Relaxed surfaces of SiGe2 (Pmma)

Miller indices refer to the conventional cell with roughly a = 4.0 Å, b = 4.0 Å, c = 16.8 Å. A slab's termination, or an adsorbate's site, needn't be the most stable one. Unless it was free, the lattice is the bulk crystal's, which may come from another functional.

A (001) slab (16 Ge and 8 Si atoms), relaxed in r2SCAN:
24
Lattice="3.9519 0 0 0 7.9079 0 0 0 29.2512" pbc="T T F"
Ge 1.969 6.441 6.739
Ge 1.969 4.095 7.496
Ge 3.945 2.973 8.34
Ge 3.945 6.751 8.274
Ge 3.945 0.885 9.672
Ge 3.945 4.946 9.94
Ge 1.969 0.936 11.149
Ge 1.969 4.851 11.346
Si 1.969 2.847 12.65
Si 1.969 6.891 12.599
Si 3.945 6.882 13.919
Si 3.945 2.865 13.983
Si 3.945 0.886 15.315
Si 3.945 4.906 15.256
Si 1.969 0.869 16.632
Si 1.969 4.917 16.593
Ge 1.969 2.898 17.887
Ge 1.969 6.844 18.091
Ge 3.945 2.994 19.295
Ge 3.945 6.798 19.568
Ge 3.945 0.999 20.87
Ge 3.945 4.774 20.985
Ge 1.969 2.109 21.731
Ge 1.969 4.446 22.514

A (111) slab (32 Ge and 16 Si atoms), relaxed in r2SCAN:
48
Lattice="5.5903 0 0 -2.7937 17.0152 0 0 0 24.7265" pbc="T T F"
Ge 0.058 6.801 7.387
Ge -1.673 10.661 7.596
Ge 4.101 4.85 7.689
Ge 5.076 2.599 7.814
Si 1.17 14.573 7.981
Si -0.3 16.356 8.133
Ge 0.259 12.4 8.385
Ge 1.93 5.662 8.51
Ge -0.781 8.652 8.891
Si -2.308 15.374 8.899
Si 3.554 1.181 9.199
Ge 2.215 11.231 9.394
Ge 0.677 3.866 9.651
Si -0.749 13.956 10.018
Ge 3.457 6.883 10.073
Si 2.094 16.677 10.467
Ge 0.792 9.578 10.579
Ge 2.119 2.273 10.822
Ge -0.736 5.172 11.231
Ge 3.419 12.355 11.205
Si 0.673 15.107 11.559
Ge 2.104 7.971 11.85
Si 0.758 0.699 12
Ge -0.674 10.719 12.265
Ge 3.462 3.541 12.461
Si 2.03 13.561 12.726
Ge 0.684 6.289 12.877
Si -0.678 16.168 13.168
Ge 4.959 1.905 13.521
Ge 3.524 9.088 13.496
Ge 0.669 11.988 13.904
Ge 1.996 4.682 14.148
Si -2.1 14.598 14.259
Si 3.537 0.304 14.708
Ge -0.669 7.377 14.653
Ge 2.111 10.394 15.076
Ge 0.573 3.029 15.332
Si -0.766 13.079 15.527
Ge 3.569 5.608 15.835
Si 2.303 15.901 15.827
Ge 0.858 8.598 16.217
Ge 2.529 1.86 16.341
Si 0.294 14.92 16.594
Si -1.176 16.702 16.746
Ge 3.303 11.661 16.912
Ge -1.313 9.41 17.038
Ge 4.461 3.599 17.131
Ge 2.73 7.459 17.34

A (103) slab (32 Ge and 16 Si atoms), relaxed in r2SCAN:
48
Lattice="3.9519 0 0 0 20.5525 0 0 0 24.5358" pbc="T T F"
Ge 0 4.378 6.471
Ge 0 11.427 6.586
Si 0 18.036 6.784
Ge 1.976 0.773 7.519
Ge 1.976 7.775 7.488
Ge 0 2.189 7.736
Ge 1.976 5.359 7.656
Si 1.976 14.696 7.709
Si 1.976 18.97 7.734
Ge 0 9.191 7.751
Ge 1.976 12.348 7.807
Si 0 15.966 7.922
Ge 0 2.23 10.234
Ge 1.976 5.741 10.156
Ge 0 9.195 10.241
Ge 1.976 19.334 10.186
Si 1.976 12.671 10.256
Si 0 15.948 10.318
Ge 1.976 3.426 11.033
Ge 0 6.888 11.032
Si 1.976 17.059 11.049
Ge 1.976 10.385 11.071
Si 0 13.721 11.084
Ge 0 20.482 11.056
Ge 1.976 3.434 13.502
Ge 0 6.931 13.48
Si 1.976 10.354 13.487
Si 0 13.692 13.451
Ge 1.976 17.028 13.465
Ge 0 20.525 13.504
Si 0 11.465 14.218
Ge 0 4.631 14.302
Ge 1.976 8.079 14.35
Si 1.976 14.742 14.279
Ge 0 18.218 14.295
Ge 1.976 1.119 14.38
Si 0 11.447 16.614
Ge 1.976 15.065 16.729
Ge 0 4.671 16.8
Si 1.976 8.443 16.801
Si 1.976 12.717 16.827
Ge 0 18.222 16.785
Ge 1.976 1.502 16.88
Ge 1.976 6.088 17.017
Ge 1.976 19.638 17.047
Si 0 9.377 17.752
Ge 0 15.986 17.95
Ge 0 2.482 18.065

A (103) slab (32 Ge and 16 Si atoms), relaxed in r2SCAN:
48
Lattice="3.9519 0 0 0 20.5525 0 0 0 24.5358" pbc="T T F"
Ge 0 10.626 6.32
Ge 0 3.57 6.47
Si 0 17.209 6.758
Ge 1.976 11.699 7.211
Si 1.976 18.283 7.308
Ge 1.976 4.685 7.452
Ge 1.976 7.103 7.513
Ge 0 8.561 7.743
Ge 0 1.481 7.929
Ge 1.976 20.546 7.984
Si 1.976 13.906 8.056
Si 0 15.265 8.098
Ge 1.976 5.723 9.992
Ge 0 9.176 10.127
Si 1.976 12.787 10.24
Ge 0 2.181 10.273
Ge 1.976 19.438 10.341
Si 0 15.963 10.36
Ge 0 6.863 10.875
Ge 1.976 10.395 10.936
Ge 1.976 3.398 11.006
Si 0 13.761 11.126
Si 1.976 17.085 11.086
Ge 0 20.531 11.269
Ge 0 6.882 13.267
Si 1.976 10.328 13.449
Si 0 13.652 13.409
Ge 1.976 3.463 13.53
Ge 1.976 17.017 13.6
Ge 0 20.55 13.661
Ge 1.976 7.975 14.195
Si 0 11.45 14.176
Ge 0 4.679 14.263
Si 1.976 14.626 14.296
Ge 0 18.237 14.409
Ge 1.976 1.137 14.543
Si 0 12.148 16.438
Si 1.976 13.507 16.48
Ge 0 5.379 16.607
Ge 1.976 6.867 16.552
Ge 0 18.852 16.793
Ge 1.976 20.31 17.023
Ge 1.976 2.175 17.084
Si 1.976 9.13 17.228
Ge 1.976 15.713 17.325
Si 0 10.204 17.778
Ge 0 3.29 18.066
Ge 0 16.787 18.216
